Relaxed structures: amorphous SiO2/HfO2 with an oxide layer of 75% Y and 25% Be

Each slab has the added oxide between SiO2 below and HfO2 above. Learned potentials melted, quenched and relaxed it. DFT then relaxed only its middle, for up to 12 steps.

A slab (Be2Hf24O107Si24Y6), relaxed in r2SCAN:
163
Lattice="10.5 0 0 0 10.5 0 0 0 29" pbc="T T F"
O 4.016 4.548 5.341
O 9.2 5.596 5.413
O 5.059 8.904 5.422
O 6.581 5.103 5.547
O 1.372 5.433 5.46
O 3.246 7.139 5.521
O 7.426 7.683 5.586
O 5.934 2.507 5.705
O 7.062 10.428 5.659
O 8.515 2.015 5.808
O 2.529 9.743 5.799
Si 2.9 5.617 5.928
O 0.161 3.307 5.981
Si 5.436 4.038 6.013
Si 7.759 6.128 5.995
O 0.315 0.647 6.111
Si 0.003 4.905 6.134
Si 3.629 8.592 6.093
Si 6.535 8.962 6.088
Si 7.073 1.446 6.239
Si 9.963 1.967 6.511
Si 1.467 10.311 6.884
O 5.168 4.098 7.628
O 2.956 5.472 7.554
O 7.894 6.068 7.606
O 0.84 8.974 7.603
O 10.377 5.223 7.733
O 3.792 8.636 7.728
O 6.391 8.9 7.727
O 7.075 1.338 7.857
O 2.117 0.875 7.958
O 9.82 1.981 8.131
O 5.305 6.587 8.087
O 4.625 1.343 8.437
Si 4.356 5.309 8.352
Si 5.158 8.145 8.47
Si 9.157 5.873 8.586
Si 8.476 1.191 8.707
O 9.011 10.108 8.729
Si 10.239 9.037 8.829
O 9.772 7.446 9.008
Si 3.293 0.974 9.096
O 3.944 5.232 9.911
O 5.274 8.322 10.047
O 8.188 1.938 10.115
O 2.599 2.064 10.105
O 8.71 5.473 10.083
O 3.273 10.054 10.248
O 0.392 9.248 10.312
Si 4.016 8.816 10.941
O 3.052 7.468 11.145
Y 0.23 7.129 11.232
Si 3.259 5.777 11.286
O 1.641 5.492 11.531
Si 7.745 2.419 11.584
Be 0.81 10.002 11.617
Si 2.566 1.76 11.691
O 6.446 3.429 11.888
O 1.324 0.817 12.06
Y 7.735 5.317 12.113
O 7.559 0.948 12.282
O 4.097 1.46 12.252
O 8.923 3.337 12.263
O 4.241 5.185 12.448
O 4.74 9.009 12.393
O 2.405 3.184 12.504
O 9.682 5.987 12.698
O 0.565 8.909 12.789
Y 0.456 4.094 12.874
Hf 4.542 3.194 13.101
O 6.366 6.897 13.431
Si 5.725 8.41 13.522
Si 7.047 0.642 13.763
O 6.797 9.557 13.943
O 5.839 1.665 14.236
Si 0.573 9.218 14.367
O 5.866 4.259 14.736
O 8.124 1.135 14.892
O 3.47 2.961 14.925
O 1.116 4.175 14.921
O 4.88 8.179 14.913
O 1.012 0.116 14.95
O 9.54 8.877 15.123
O 3.468 5.57 15.287
Hf 5.332 6.145 15.283
O 1.217 7.941 15.272
O 8.529 3.799 15.508
Si 2.588 4.251 15.518
Hf 6.897 2.71 15.675
O 3.941 0.168 16.053
Y 2.271 1.448 16.145
Si 10.372 7.88 16.192
Y 8.87 0.078 16.671
O 9.82 6.481 16.679
Hf 4.842 9.152 16.721
O 6.775 5.949 16.819
Hf 8.632 4.923 17.011
O 2.573 3.809 17.098
O 4.386 7.18 17.082
O 7.019 1.39 17.244
O 0.004 1.481 17.315
O 6.784 9.136 17.367
O 10.403 8.867 17.485
O 6.953 3.779 17.882
Be 6.088 5.068 17.936
O 3.253 1.684 18.34
O 9.883 4.199 18.423
O 3.501 9.166 18.397
O 4.803 5.229 18.705
Hf 3.757 7.048 18.914
Hf 3.355 3.726 18.983
O 8.692 10.471 19.034
Hf 6.769 2.017 19.129
Hf 10.431 2.17 19.096
O 2.381 5.572 19.172
Hf 7.013 9.136 19.346
Hf 10.458 9.301 19.44
O 5.637 0.234 19.459
Hf 3.449 0.228 19.574
O 1.251 0.346 19.605
Y 0.388 5.627 19.717
O 8.586 2.473 19.902
O 5.075 2.805 19.872
O 1.547 3.116 19.884
O 1.376 7.868 19.874
O 5.356 7.91 19.872
O 8.736 8.005 19.884
O 3.397 4.166 21.52
O 6.899 4.167 21.519
O 10.397 4.166 21.518
O 3.396 9.418 21.531
O 6.899 9.417 21.529
O 10.395 9.417 21.534
O 3.397 1.637 21.718
O 6.895 1.638 21.719
O 10.396 1.638 21.72
O 3.397 6.892 21.723
O 6.896 6.89 21.723
O 10.397 6.891 21.724
Hf 1.647 2.752 22
Hf 5.146 2.751 22.003
Hf 8.645 2.753 22.001
Hf 1.647 8.005 22.016
Hf 5.147 8.004 22.013
Hf 8.646 8.005 22.014
Hf 3.396 0.168 23.113
Hf 6.896 0.166 23.112
Hf 10.395 0.17 23.115
Hf 3.396 5.413 23.105
Hf 6.896 5.413 23.105
Hf 10.396 5.412 23.106
O 1.647 1.314 23.53
O 5.145 1.311 23.534
O 8.644 1.313 23.531
O 1.646 4.117 23.476
O 5.147 4.117 23.476
O 8.649 4.118 23.476
O 1.647 6.558 23.535
O 5.145 6.557 23.535
O 8.644 6.558 23.534
O 1.647 9.372 23.491
O 5.151 9.37 23.487
O 8.644 9.371 23.49

A slab (Be2Hf24O107Si24Y6), relaxed in r2SCAN:
163
Lattice="10.5 0 0 0 10.5 0 0 0 29" pbc="T T F"
O 6.726 3.791 5.221
O 4.233 2.712 5.291
O 1.91 1.123 5.68
O 9.252 4.657 5.717
Si 5.255 3.833 5.906
O 4.84 5.424 5.885
O 0.233 6.815 6.034
O 0.331 9.541 6.056
Si 3.357 1.663 6.207
Si 7.985 3.82 6.249
O 4.16 0.255 6.435
O 8.543 8.26 6.51
O 8.288 2.269 6.567
Si 10.364 5.351 6.672
Si 10.164 8.204 6.669
Si 1.011 0.326 6.782
O 1.026 4.237 6.815
O 6.202 9.382 6.909
O 4.175 7.852 7.041
Si 4.406 6.244 7.25
Si 4.647 9.438 7.288
O 10.489 1.35 7.487
O 2.946 2.609 7.488
O 5.408 3.419 7.503
O 7.623 4.59 7.639
O 3.037 5.492 7.641
Si 7.622 9.087 7.562
Si 8.918 1.454 7.805
Si 2.288 4.052 7.816
O 8.337 10.475 7.899
O 1.908 10.267 8.006
O 9.9 5.67 8.204
O 10.433 8.205 8.283
Si 6.268 4.406 8.492
O 5.475 5.844 8.459
O 4.267 9.809 8.829
O 7.386 8.302 8.948
O 8.599 2.178 9.203
Si 10.288 6.881 9.21
O 1.852 3.847 9.354
Si 2.786 10.395 9.392
O 2.916 1.445 9.907
O 6.68 3.881 9.989
O 1.156 6.664 9.999
O 9.171 7.093 10.343
Si 7.888 8.042 10.442
Si 7.934 2.846 10.492
Si 2.435 2.858 10.529
O 2.088 9.636 10.595
O 8.193 9.496 11.052
O 3.672 3.62 11.197
O 7.308 1.625 11.336
O 9.089 3.655 11.264
O 6.929 7.083 11.394
O 1.117 2.636 11.54
Y 4.609 5.438 11.51
Si 1.355 6.618 11.636
O 2.949 6.536 11.853
O 0.626 5.205 12.043
Si 7.873 0.265 12.064
Si 0.006 3.738 12.092
Y 0.691 9.924 12.221
O 0.649 7.836 12.399
O 9.282 0.533 12.764
Si 7.246 6.585 12.956
O 6.603 10.278 12.967
O 5.823 5.832 13.309
O 8.312 5.523 13.52
O 10.2 3.426 13.669
O 7.437 7.909 13.849
O 1.739 0.182 13.976
Si 6.643 9.277 14.273
O 6.051 2.819 14.45
O 3.081 2.867 14.384
Be 9.445 4.744 14.439
Y 1.126 2.073 14.815
O 5.19 8.884 14.809
Si 4.508 2.683 15.075
O 1.993 7.634 15.102
Y 3.136 9.447 15.083
Y 6.58 4.983 15.228
O 0.046 5.542 15.286
O 7.664 10.047 15.27
Y 7.78 1.831 15.579
O 8.518 4.046 15.664
Si 0.643 7.008 15.655
O 9.85 0.731 15.805
O 4.398 1.169 15.765
O 9.954 8.189 15.821
Be 9.127 9.717 15.84
O 4.716 4.093 15.988
O 0.93 2.548 17.276
O 0.885 6.654 17.323
O 3.468 9.52 17.339
O 6.377 2.146 17.358
O 6.066 6.141 17.394
Hf 9.752 4.405 17.522
O 8.738 9.695 17.533
O 8.869 2.546 17.585
O 3.502 6.221 17.583
O 8.827 6.228 17.581
O 5.945 9.588 17.682
O 0.758 9.674 17.71
Hf 4.715 0.838 17.781
Hf 10.045 0.88 17.891
O 3.727 2.701 17.853
Hf 4.695 7.894 17.924
Hf 4.55 4.537 17.967
Hf 9.871 8.011 17.97
Hf 2.092 2.679 19.029
Hf 7.354 6.138 19.046
Hf 2.015 6.214 19.04
Hf 7.377 2.549 19.082
O 8.415 4.369 19.115
Hf 2.137 9.645 19.11
Hf 7.325 9.693 19.116
O 3.216 0.816 19.224
O 0.607 4.493 19.174
O 8.514 0.862 19.378
O 3.095 4.501 19.413
O 3.237 7.936 19.361
O 8.387 7.935 19.38
O 5.932 4.365 19.46
O 5.887 7.782 19.532
O 5.933 0.924 19.557
O 0.739 1.025 19.552
O 0.658 7.851 19.579
O 1.801 2.661 21.196
O 7.051 2.664 21.195
O 1.799 6.152 21.197
O 7.05 6.154 21.197
O 1.797 9.652 21.193
O 7.047 9.657 21.192
O 4.524 2.654 21.396
O 9.772 2.655 21.39
O 4.521 6.152 21.396
O 9.771 6.154 21.393
O 4.519 9.65 21.39
O 9.77 9.656 21.384
Hf 0.385 0.905 21.675
Hf 5.633 0.902 21.677
Hf 0.388 4.405 21.68
Hf 5.638 4.404 21.683
Hf 0.384 7.904 21.676
Hf 5.633 7.902 21.679
Hf 3.049 2.651 22.783
Hf 8.299 2.653 22.779
Hf 3.048 6.149 22.785
Hf 8.299 6.154 22.782
Hf 3.046 9.648 22.78
Hf 8.298 9.654 22.776
O 1.751 0.906 23.149
O 7.002 0.908 23.149
O 4.191 0.896 23.203
O 9.444 0.902 23.201
O 1.754 4.404 23.158
O 4.197 4.4 23.209
O 7.005 4.407 23.159
O 9.447 4.403 23.203
O 1.751 7.901 23.152
O 4.192 7.901 23.207
O 7.003 7.909 23.15
O 9.444 7.907 23.201

A slab (Be2Hf24O107Si24Y6), relaxed in r2SCAN:
163
Lattice="10.5 0 0 0 10.5 0 0 0 29" pbc="T T F"
O 2.177 1.953 5.031
O 4.917 3.121 5.293
O 10.025 1.533 5.449
O 7.594 2.522 5.545
O 1.139 9.95 5.551
O 7.888 10.375 5.678
Si 1.027 1.058 5.809
Si 3.613 2.255 5.804
O 4.228 0.771 5.978
Si 8.544 1.323 6.093
Si 6.32 3.353 6.13
O 6.665 4.953 6.137
O 7.317 7.693 6.075
O 0.892 7.412 6.289
O 9.104 5.886 6.41
O 3.289 8.769 6.429
O 0.946 4.78 6.632
Si 1.653 8.799 6.598
Si 7.544 6.204 6.717
Si 7.343 9.203 6.678
Si 0.102 6.146 6.939
Si 4.272 9.977 6.947
O 3.107 3.1 7.104
O 5.803 9.532 7.07
O 1.308 1.248 7.415
O 6.145 2.661 7.608
Si 2.081 4.221 7.639
O 8.712 1.345 7.738
O 3.034 5.487 7.995
O 8.376 9.32 7.958
O 1.35 9.315 8.139
O 3.615 0.023 8.332
O 7.179 6.339 8.296
Si 2.012 0.276 8.526
O 10.498 6.438 8.519
O 5.391 4.629 8.735
Si 8.544 0.18 8.862
O 1.21 4.089 9.044
Si 6.046 3.209 9.112
Si 4.121 5.479 9.219
O 4.901 6.876 9.598
O 7.541 3.368 9.732
Si 0.461 5.408 9.703
Si 6.53 6.693 9.697
O 7.212 0.426 9.81
O 9.83 10.45 9.781
O 1.745 0.841 10.003
O 5.058 2.572 10.245
O 7.254 8.046 10.201
O 9.553 5.025 10.394
O 3.614 4.683 10.533
Si 0.252 0.884 10.743
Si 8.128 4.407 10.811
O 6.972 5.582 10.845
O 1.387 6.137 10.796
O 10.048 2.279 10.91
Si 6.564 0.426 11.351
Si 4.266 3.465 11.396
Si 8.061 8.265 11.569
O 5.05 10.419 11.619
O 9.648 8.128 11.708
O 1.808 8.474 11.939
Be 0.371 9.033 11.909
O 3.038 2.6 12.049
O 0.566 0.06 12.091
O 6.959 1.757 12.12
Si 2.026 6.862 12.124
O 7.597 9.764 12.112
Be 9.934 3.085 12.155
O 8.532 3.955 12.359
O 3.584 6.661 12.368
Y 3.044 10.311 12.53
O 5.221 3.992 12.608
O 7.444 7.368 12.771
O 0.568 3.275 13.09
Si 2.092 2.923 13.405
O 1.093 6.41 13.418
Y 5.369 6.237 13.454
Y 6.792 2.932 13.834
Y 9.263 5.897 13.769
O 2.307 1.444 14.095
Hf 7.58 9.176 14.195
O 2.706 4.092 14.3
O 6.462 0.438 14.522
O 7.073 5.105 14.557
O 3.214 9.557 14.632
O 9.205 10.006 14.763
O 5.993 7.99 14.867
O 8.642 7.529 15.079
Hf 1.902 5.693 15.217
O 3.744 6.562 15.197
O 10.344 5.008 15.425
Hf 2.796 0.693 15.898
Hf 4.266 8.327 16.02
Si 6.18 0.731 16.098
O 6.552 2.344 16.198
Y 10.097 8.918 16.345
Y 7.207 6.428 16.399
O 0.838 7.098 16.391
O 4.722 0.074 16.467
O 3.446 2.427 16.566
O 1.091 0.262 16.834
O 7.235 10.404 16.997
O 1.903 4.83 17.258
O 8.431 4.671 17.413
Hf 10.353 5.62 17.418
O 5.663 7.588 17.417
O 2.936 8.351 17.451
O 9.01 7.236 17.565
O 5.309 4.412 17.766
Hf 6.943 3.448 17.981
Hf 3.337 3.669 18.02
O 9.417 9.729 18.489
Hf 0.53 0.676 18.765
Hf 7.663 0.325 18.897
O 6.096 1.819 18.891
O 9.151 1.814 18.907
O 2.021 2.224 18.91
O 0.182 6.346 19.432
Hf 5.591 7.696 19.408
Hf 2.554 8.055 19.38
Hf 8.958 7.808 19.457
O 1.199 9.481 19.466
O 3.918 6.349 19.602
O 7.412 6.419 19.626
O 7.234 9.012 19.66
O 4.172 9.006 19.804
O 3.885 3.724 20.204
O 7.41 3.705 20.229
O 0.388 3.713 20.492
O 0.396 1.23 20.789
O 7.462 1.175 20.818
O 3.921 1.338 20.844
Hf 5.603 2.529 20.892
Hf 9.182 2.67 20.938
Hf 2.173 2.648 20.963
O 2.146 7.067 21.341
O 5.648 7.066 21.336
O 9.16 7.063 21.34
Hf 0.418 5.529 21.54
Hf 3.918 5.533 21.538
Hf 7.423 5.53 21.538
O 2.167 4.544 22.037
O 5.668 4.547 22.035
O 9.166 4.54 22.046
O 2.151 9.637 22.018
O 5.656 9.639 22.006
O 9.151 9.633 22.021
Hf 0.397 0.236 22.565
Hf 3.898 0.238 22.555
Hf 7.399 0.238 22.567
O 2.157 1.574 22.72
O 5.655 1.574 22.723
O 9.158 1.57 22.738
Hf 2.154 7.97 23.147
Hf 5.654 7.974 23.142
Hf 9.157 7.966 23.148
O 0.408 6.715 23.285
O 3.907 6.719 23.279
O 7.408 6.721 23.276
O 0.403 9.156 23.867
O 3.91 9.161 23.858
O 7.397 9.159 23.867

A slab (Be2Hf24O107Si24Y6), relaxed in r2SCAN:
163
Lattice="10.5 0 0 0 10.5 0 0 0 29" pbc="T T F"
O 7.251 0.693 5.408
O 0.292 7.362 5.439
O 4.544 0.043 5.492
O 9.718 9.804 5.524
O 3.735 7.748 5.633
O 1.915 9.595 5.564
O 5.562 2.706 5.882
O 0.119 4.393 5.856
Si 5.759 1.071 6.045
Si 0.486 8.895 6.008
Si 3.477 9.357 6.014
Si 8.717 0.44 6.14
O 9.642 1.796 6.138
O 4.323 5.068 6.138
Si 0.344 5.976 6.335
Si 3.5 6.407 6.595
Si 5.507 4.121 6.754
O 1.92 6.02 6.813
Si 10.071 3.192 6.851
O 6.832 5.11 6.885
O 9.479 6.137 7.265
O 5.866 0.78 7.641
O 8.721 3.647 7.615
O 0.529 8.757 7.642
O 3.595 9.379 7.642
O 8.28 10.356 7.611
Si 8.234 5.179 7.752
O 4.152 6.838 8.022
O 6.113 8.684 8.028
O 0.654 3.058 8.067
O 5.189 3.599 8.262
Si 6.819 10.139 8.294
Si 4.563 8.34 8.446
O 0.574 0.648 8.638
O 2.977 2.069 8.745
Si 0.458 9.596 9.014
Si 1.349 2.013 9.08
Si 4.048 3.144 9.309
O 7.919 5.597 9.283
O 3.173 4.423 9.854
O 9.596 9.455 9.891
O 7.065 10.247 9.882
O 4.428 8.563 10.004
O 1.582 9.018 10.046
O 1.149 2.294 10.63
O 4.854 2.618 10.639
Si 8.332 6.279 10.682
O 7.851 7.806 10.717
Si 8.203 9.386 10.693
O 9.912 6.119 11.008
Si 3.128 5.086 11.315
O 4.194 6.275 11.321
Si 4.368 7.897 11.458
Si 1.609 9.107 11.685
Be 1.055 1.53 11.913
O 7.641 5.544 11.944
O 1.742 5.592 11.918
O 1.306 0.07 12.193
Si 4.735 2.955 12.212
O 3.053 8.532 12.191
O 8.172 10.073 12.151
O 7.829 2.823 12.264
Si 0.394 6.413 12.262
O 0.557 8.019 12.342
O 5.627 8.312 12.323
O 3.31 3.792 12.421
O 5.695 4.114 12.791
Si 7.309 4.245 12.826
O 4.974 1.582 13.031
Hf 7.243 1.087 13.06
O 0.68 2.361 13.233
O 0.029 5.798 13.728
O 8.872 1.173 14.233
Y 1.809 4.001 14.326
O 4.272 6.401 14.251
Y 5.185 8.434 14.333
O 7.8 4.643 14.355
Si 10.367 1.714 14.481
O 6.663 2.317 14.717
O 6.438 10.398 14.655
Y 8.826 6.566 15.01
O 3.78 10.027 14.977
O 0.48 0.326 15.062
Hf 4.925 1.304 15.217
O 2.933 2.107 15.3
O 7.149 7.927 15.354
O 0.023 2.936 15.579
Si 4.354 5.805 15.712
Y 8.471 9.917 15.693
O 3.294 4.612 15.944
O 9.907 8.274 15.874
Hf 2.209 0.211 15.969
Hf 6.928 3.708 16.035
O 5.887 5.418 16.241
O 5.256 2.806 16.655
O 4.215 7.144 16.687
O 4.065 0.785 17.258
O 8.948 0.947 17.282
O 8.638 6.368 17.264
O 8.311 3.543 17.438
O 1.759 9.294 17.381
O 1.432 1.381 17.542
Y 6.472 7.393 17.469
Hf 3.374 2.938 17.564
Hf 10.241 2.648 17.724
O 1.544 3.886 17.714
O 1.337 6.771 17.715
Hf 10.074 7.838 17.817
O 8.038 8.987 17.887
Hf 3.108 7.928 18.197
O 5.076 8.842 18.333
O 4.14 4.193 18.823
Hf 8.482 0.09 19.025
Hf 1.4 0.08 19.131
Hf 4.7 0.126 19.103
Y 8.347 5.077 19.06
Hf 1.278 5.303 19.111
O 10.237 9.352 19.154
O 10.182 3.985 19.254
O 6.287 6.094 19.366
O 6.591 0.891 19.457
O 10.123 1.372 19.545
O 3.097 1.479 19.57
Be 4.868 5.29 19.627
O 3.092 6.486 19.604
O 10.072 6.551 19.563
O 2.996 9.389 19.592
O 1.321 0.111 21.238
O 4.817 0.107 21.24
O 8.316 0.11 21.237
O 1.319 5.36 21.241
O 4.819 5.358 21.239
O 8.316 5.361 21.242
O 1.319 2.637 21.434
O 4.818 2.634 21.434
O 8.318 2.636 21.433
O 1.317 7.886 21.432
O 4.818 7.883 21.434
O 8.317 7.885 21.433
Hf 3.067 1.52 21.725
Hf 6.567 1.52 21.724
Hf 10.068 1.523 21.721
Hf 3.067 6.769 21.722
Hf 6.567 6.769 21.725
Hf 10.067 6.771 21.725
Hf 1.319 4.106 22.825
Hf 4.819 4.105 22.823
Hf 8.318 4.105 22.825
Hf 1.319 9.356 22.821
Hf 4.818 9.353 22.823
Hf 8.318 9.356 22.821
O 3.067 0.146 23.197
O 6.568 0.147 23.196
O 10.067 0.149 23.19
O 10.068 2.958 23.249
O 3.069 5.397 23.196
O 6.565 5.396 23.197
O 10.068 5.399 23.198
O 3.067 8.205 23.247
O 6.568 8.206 23.25
O 10.068 8.209 23.249
O 3.068 2.956 23.252
O 6.569 2.956 23.25

A slab (Be2Hf24O107Si24Y6), relaxed in r2SCAN:
163
Lattice="10.5 0 0 0 10.5 0 0 0 29" pbc="T T F"
O 6.674 5.241 5.327
O 9.338 4.465 5.468
O 5.724 2.921 5.572
O 8.583 6.984 5.557
O 5.652 0.36 5.701
O 0.932 2.723 5.844
O 3.814 4.537 5.782
O 0.122 8.522 5.799
O 7.84 9.416 5.795
O 5.369 8.294 5.947
O 1.144 0.239 6.042
Si 5.435 4.437 6.026
Si 8.158 5.497 5.957
O 3.397 1.702 6.135
O 3.029 6.829 6.163
Si 9.041 8.372 6.213
Si 5.002 1.686 6.317
Si 0.051 3.935 6.422
Si 6.322 9.556 6.361
Si 1.845 1.586 6.544
O 1.177 5.092 6.644
Si 1.333 9.261 6.646
Si 2.759 5.348 6.745
O 2.973 9.179 6.689
Si 4.019 7.942 6.779
O 5.596 4.886 7.588
O 8.157 5.403 7.584
O 9.838 3.473 7.816
O 8.956 8.503 7.835
O 5.412 1.902 7.863
O 6.14 9.698 7.979
O 1.737 1.59 8.164
O 4.577 7.365 8.216
O 0.969 8.95 8.202
O 3.217 5.222 8.328
Si 8.679 4.283 8.635
Si 4.744 5.787 8.641
Si 9.995 9.21 8.847
O 9.903 0.354 8.897
O 7.448 3.324 9.093
Si 6.319 2.182 9.193
Si 0.684 1.282 9.411
Si 6.431 9.809 9.562
O 7.04 0.806 9.664
O 9.178 5.169 9.892
O 5.488 5.609 9.993
O 0.257 2.657 10.19
O 10.063 8.374 10.2
O 7.293 8.541 10.18
O 5.355 2.64 10.416
O 1.289 0.356 10.632
O 5.378 9.666 10.884
Si 8.937 5.393 11.478
Si 5.772 5.746 11.543
Si 6.423 8.548 11.605
Si 0.169 7.993 11.654
Si 0.151 3.015 11.803
O 7.351 5.659 11.785
O 5.304 7.273 11.93
O 1.735 7.78 11.863
Si 5.171 2.903 11.985
O 9.347 3.964 12.131
O 9.748 6.671 12.079
Si 0.707 0.22 12.169
O 4.888 4.553 12.2
O 3.76 2.237 12.444
O 10.365 1.556 12.507
O 1.374 3.763 12.468
O 10.338 9.392 12.492
O 7.25 8.621 12.924
O 6.347 2.569 13.01
O 2.07 0.131 13.075
Y 3.439 8.327 13.13
Si 3.3 1.112 13.564
O 4.417 10.499 13.791
Y 2.901 4.249 13.904
O 3.212 6.427 14.113
O 7.874 4.936 14.451
Y 7.786 7.329 14.676
O 2.97 2.025 14.835
Hf 6.645 3.463 14.787
O 4.852 8.274 14.949
O 4.955 4.517 15.036
Y 9.931 4.307 15.328
O 9.725 6.659 15.339
O 1.682 4.327 15.651
Hf 4.528 6.492 15.674
O 0.321 1.932 15.765
Y 5.282 10.37 15.812
O 8.39 2.675 15.903
O 7.251 9.265 15.941
O 6.031 1.976 16.126
O 6.493 6.41 16.242
Be 9.459 1.591 16.273
Be 10.002 7.282 16.656
Hf 2.023 2.3 16.761
O 3.48 0.794 17.284
O 3.623 6.951 17.368
O 8.862 0.659 17.514
O 10.322 4.391 17.464
O 0.713 7.492 17.507
O 3.115 3.808 17.712
O 8.755 7.577 17.66
Hf 7.237 2.178 17.768
Y 1.737 5.594 17.761
Hf 7.586 9.348 17.888
O 7.704 4.175 17.986
O 6.128 0.211 18.134
Hf 7.15 6.123 18.108
O 0.885 1.802 18.432
O 6.211 8.002 18.577
O 5.641 2.531 18.959
Hf 4.316 0.711 19.094
O 5.539 5.592 19.065
Hf 9.501 4.282 19.234
Hf 4.364 7.437 19.214
Hf 10.134 0.592 19.299
Hf 4.282 3.981 19.293
Hf 10.178 7.705 19.308
O 0.659 9.422 19.433
O 0.424 5.797 19.548
O 8.692 2.315 19.631
O 3.688 9.316 19.61
O 3.147 5.817 19.739
O 8.418 5.959 19.745
O 8.609 9.374 19.682
O 3.247 2.259 19.831
O 4.47 0.578 21.387
O 9.721 0.586 21.391
O 4.464 4.081 21.382
O 9.715 4.095 21.388
O 4.471 7.576 21.39
O 9.723 7.6 21.399
O 1.94 0.584 21.583
O 7.19 0.585 21.587
O 1.934 4.084 21.575
O 7.187 4.09 21.581
O 1.941 7.587 21.586
O 7.193 7.589 21.594
Hf 3.051 2.335 21.864
Hf 8.3 2.34 21.868
Hf 3.054 5.833 21.865
Hf 8.305 5.839 21.878
Hf 3.056 9.335 21.87
Hf 8.309 9.339 21.882
Hf 0.467 0.588 22.976
Hf 5.716 0.583 22.975
Hf 0.467 4.088 22.971
Hf 5.712 4.083 22.97
Hf 0.472 7.589 22.981
Hf 5.718 7.582 22.978
O 4.415 2.334 23.34
O 9.666 2.347 23.342
O 4.419 5.827 23.343
O 4.421 9.331 23.348
O 1.61 2.338 23.393
O 6.857 2.336 23.393
O 1.616 5.834 23.392
O 6.862 5.832 23.402
O 9.674 5.843 23.351
O 1.616 9.339 23.399
O 6.862 9.336 23.404
O 9.672 9.347 23.362

A slab (Be2Hf24O107Si24Y6), relaxed in r2SCAN:
163
Lattice="10.5 0 0 0 10.5 0 0 0 29" pbc="T T F"
O 9.456 5.36 5.363
O 6.75 5.894 5.385
O 4.896 7.964 5.359
O 4.37 0.25 5.66
O 1.628 4.806 5.746
O 0.571 7.324 5.66
O 4.18 5.397 5.817
O 2.514 9.02 5.761
Si 5.356 6.507 5.978
O 6.089 2.103 6.126
O 3.513 2.834 6.104
Si 0.357 5.767 6.098
Si 4.083 9.208 6.083
O 0.042 10.028 6.113
Si 8.049 5.33 6.19
Si 1.043 8.726 6.32
Si 3.06 4.377 6.418
Si 4.574 1.642 6.477
O 7.927 3.803 6.698
O 8.487 1.21 6.895
Si 7.349 2.369 7.107
Si 9.803 0.37 7.317
O 8.207 6.273 7.51
O 5.62 6.753 7.561
O 0.142 5.611 7.719
O 4.476 9.098 7.664
O 1.114 8.47 7.912
O 0.369 1.413 8.022
O 2.906 4.525 8.041
O 4.504 1.344 8.082
O 9.441 9.755 8.446
Si 4.758 7.742 8.498
O 6.78 2.412 8.643
Si 9.351 6.058 8.624
O 3.315 7.041 8.665
Si 0.017 8.71 9.07
Si 3.012 5.562 9.296
Si 0.952 0.985 9.485
O 2.348 1.769 9.507
O 9.7 7.403 9.505
Si 3.898 1.421 9.556
O 9.034 4.928 9.756
O 5.478 8.129 9.881
O 0.857 9.887 9.943
Si 6.388 2.498 10.194
O 1.672 5.585 10.23
O 4.782 2.559 10.278
O 4.242 5.278 10.332
O 3.925 0.075 10.454
O 0.103 1.854 10.517
O 6.921 1.112 10.865
O 6.96 3.85 10.864
Si 8.429 4.443 11.197
Si 5.714 8.265 11.475
O 7.223 8.978 11.624
Si 1.483 6.084 11.782
Si 9.932 1.7 11.928
Si 4.458 5.615 11.924
Si 7.494 0.105 11.991
O 9.136 0.278 11.96
O 9.086 3.103 11.995
O 0.638 7.417 11.975
Si 3.803 0.024 12.086
O 5.633 6.76 12.074
O 8.603 5.556 12.33
O 4.67 9.157 12.338
O 3.03 6.316 12.402
O 4.378 1.375 12.713
O 2.287 10.414 12.705
O 4.784 4.343 12.825
O 0.911 5.017 12.877
Y 9.139 7.682 12.886
O 0.441 1.818 13.204
O 7.047 0.363 13.455
Si 1.483 0.698 13.914
Hf 4.179 2.856 14.037
Y 9.642 4.078 14.099
O 7.678 7.686 14.422
Y 1.624 6.183 14.708
O 2.595 1.576 14.772
O 0.584 10.223 14.77
O 10.225 7.418 14.919
O 8.048 2.893 14.997
O 3.261 4.316 15.214
O 5.283 2.057 15.394
O 8.551 5.391 15.419
Y 7.173 0.913 15.456
Be 8.723 6.973 15.489
O 0.695 4.449 15.633
O 3.535 6.96 15.645
O 5.374 9.785 15.676
Y 6.047 7.694 15.803
O 5.691 5.304 16.082
Be 4.11 5.361 16.108
Hf 3.986 0.484 16.41
Hf 7.336 4.212 16.374
Y 0 9.305 16.591
Hf 2.044 3.563 16.829
O 8.549 10.399 16.804
O 8.145 7.481 16.925
O 2.546 9.556 16.872
O 1.06 1.828 17.163
O 3.681 2.409 17.372
Hf 3.051 7.721 17.427
O 1.111 7.114 17.52
O 7.557 2.44 17.645
O 3.314 5.229 17.604
O 4.936 7.358 17.905
O 4.936 0.321 18.105
O 7.968 4.983 18.231
Hf 8.319 0.331 18.741
O 1.073 3.977 18.671
O 10.335 10.396 18.691
Hf 8.007 7.151 18.855
Hf 0.806 1.643 19.046
Hf 4.586 1.948 19.102
O 5.533 3.905 19.146
O 7.712 9.066 19.104
Hf 4.665 5.743 19.202
Hf 1.023 5.886 19.164
Hf 7.63 3.388 19.402
O 9.401 2.129 19.677
O 2.811 6.741 19.668
O 9.809 6.764 19.7
O 6.549 1.636 19.814
O 2.706 1.696 19.785
O 6.328 6.628 19.831
O 1.003 0.264 21.406
O 4.513 0.264 21.407
O 8.004 0.263 21.41
O 1.003 5.515 21.406
O 4.51 5.515 21.408
O 8.004 5.512 21.41
O 1.002 2.788 21.599
O 4.505 2.789 21.601
O 8.002 2.788 21.607
O 1.005 8.039 21.598
O 4.507 8.039 21.602
O 8.005 8.038 21.604
Hf 2.755 1.675 21.89
Hf 6.254 1.672 21.895
Hf 9.752 1.673 21.893
Hf 2.755 6.925 21.89
Hf 6.256 6.922 21.894
Hf 9.754 6.924 21.892
Hf 1.004 4.259 22.988
Hf 4.505 4.259 22.99
Hf 8.003 4.258 22.993
Hf 1.006 9.509 22.988
Hf 4.508 9.509 22.991
Hf 8.007 9.508 22.993
O 2.756 0.301 23.359
O 6.255 0.299 23.369
O 9.755 0.301 23.365
O 2.752 3.111 23.414
O 6.251 3.108 23.42
O 9.755 3.111 23.417
O 6.254 5.549 23.367
O 2.753 5.551 23.36
O 9.753 5.551 23.364
O 2.755 8.361 23.415
O 6.256 8.358 23.419
O 9.758 8.361 23.416
